Relaxed structures: P63/mmc YSF(0001) on P63/mmc MoTe2(0001)

6 cells of YSF(0001) on 8 of MoTe2(0001), with [10-10] along [11-20]; the film is strained by +1.7% and +1.7% in the plane and −0.9% along its normal. The learned potential PET-MAD placed the film on the substrate, for up to three pairs of terminations. DFT then relaxed up to 6 Å on each side of the interface, with the rest of the substrate held and the rest of the film rigid, and the same atoms of each slab alone.

The strained slab of P63/mmc YSF(0001) alone (36 F, 36 S and 36 Y atoms), relaxed in r2SCAN+rVV10:
108
Lattice="7.0916 0 0 0 12.2831 0 0 0 40.32" pbc="T T F"
F 2.677 5.184 7.195
F 5.416 1.134 7.74
F 5.429 9.24 7.721
F 0.673 3.058 8.139
F 0.668 7.304 8.146
F 0.594 11.326 8.233
Y 1.128 5.181 8.378
Y 7.038 1.066 8.855
Y 7.037 9.3 8.856
S 5.871 3.062 10.69
S 5.867 7.33 10.694
S 5.856 11.334 10.688
S 2.12 1.094 10.77
S 2.195 5.194 10.789
S 2.121 9.294 10.771
Y 4.657 5.194 12.041
Y 4.541 1.112 12.101
Y 4.54 9.278 12.106
Y 1.04 3.108 12.265
Y 1.041 7.28 12.266
Y 1.055 11.336 12.277
S 6.874 1.089 13.612
S 3.468 3.181 13.551
S 6.913 5.195 13.586
S 3.467 7.208 13.552
S 6.875 9.3 13.613
S 3.452 11.338 13.575
F 2.231 1.105 16.319
F 4.595 1.106 16.315
Y 6.959 1.105 16.317
F 1.049 3.153 16.315
Y 3.413 3.153 16.317
F 5.777 3.153 16.319
F 2.231 5.2 16.319
F 4.595 5.2 16.315
Y 6.959 5.2 16.317
F 1.049 7.247 16.315
Y 3.413 7.247 16.317
F 5.777 7.247 16.319
F 2.231 9.294 16.319
F 4.595 9.294 16.315
Y 6.959 9.294 16.317
F 1.049 11.342 16.315
Y 3.413 11.341 16.317
F 5.777 11.341 16.319
S 6.957 1.106 19.05
S 3.412 3.154 19.05
S 6.957 5.201 19.05
S 3.412 7.248 19.05
S 6.957 9.295 19.05
S 3.412 11.342 19.05
Y 4.594 1.105 20.459
Y 1.048 3.153 20.459
Y 4.594 5.2 20.459
Y 1.048 7.247 20.459
Y 4.594 9.294 20.459
Y 1.048 11.341 20.459
S 2.229 1.105 21.868
S 5.775 3.152 21.868
S 2.229 5.199 21.868
S 5.775 7.246 21.868
S 2.229 9.293 21.868
S 5.775 11.34 21.868
Y 2.231 1.106 24.601
F 4.595 1.106 24.604
F 6.958 1.106 24.598
F 1.049 3.153 24.604
F 3.412 3.154 24.598
Y 5.777 3.153 24.601
Y 2.231 5.2 24.601
F 4.595 5.2 24.604
F 6.958 5.201 24.598
F 1.049 7.248 24.604
F 3.412 7.248 24.598
Y 5.777 7.248 24.601
Y 2.231 9.295 24.601
F 4.595 9.295 24.604
F 6.958 9.295 24.598
F 1.049 11.342 24.604
F 3.412 11.342 24.598
Y 5.777 11.342 24.601
S 2.231 1.105 27.333
S 5.776 3.152 27.333
S 2.231 5.199 27.333
S 5.776 7.247 27.333
S 2.231 9.294 27.333
S 5.776 11.341 27.333
Y 4.604 1.107 28.594
Y 4.604 5.201 28.594
Y 4.604 9.295 28.594
Y 1.038 3.151 28.894
Y 1.038 7.245 28.894
Y 1.038 11.339 28.894
S 6.836 1.1 30.204
S 3.527 3.155 30.225
S 6.836 5.194 30.204
S 3.528 7.25 30.225
S 6.836 9.288 30.204
S 3.528 11.344 30.225
Y 4.663 0.999 32.217
Y 4.663 5.093 32.217
Y 4.663 9.188 32.217
F 5.274 3.054 32.838
F 5.274 7.149 32.838
F 5.274 11.243 32.838
F 2.926 1.05 33.151
F 2.926 5.145 33.151
F 2.926 9.239 33.151
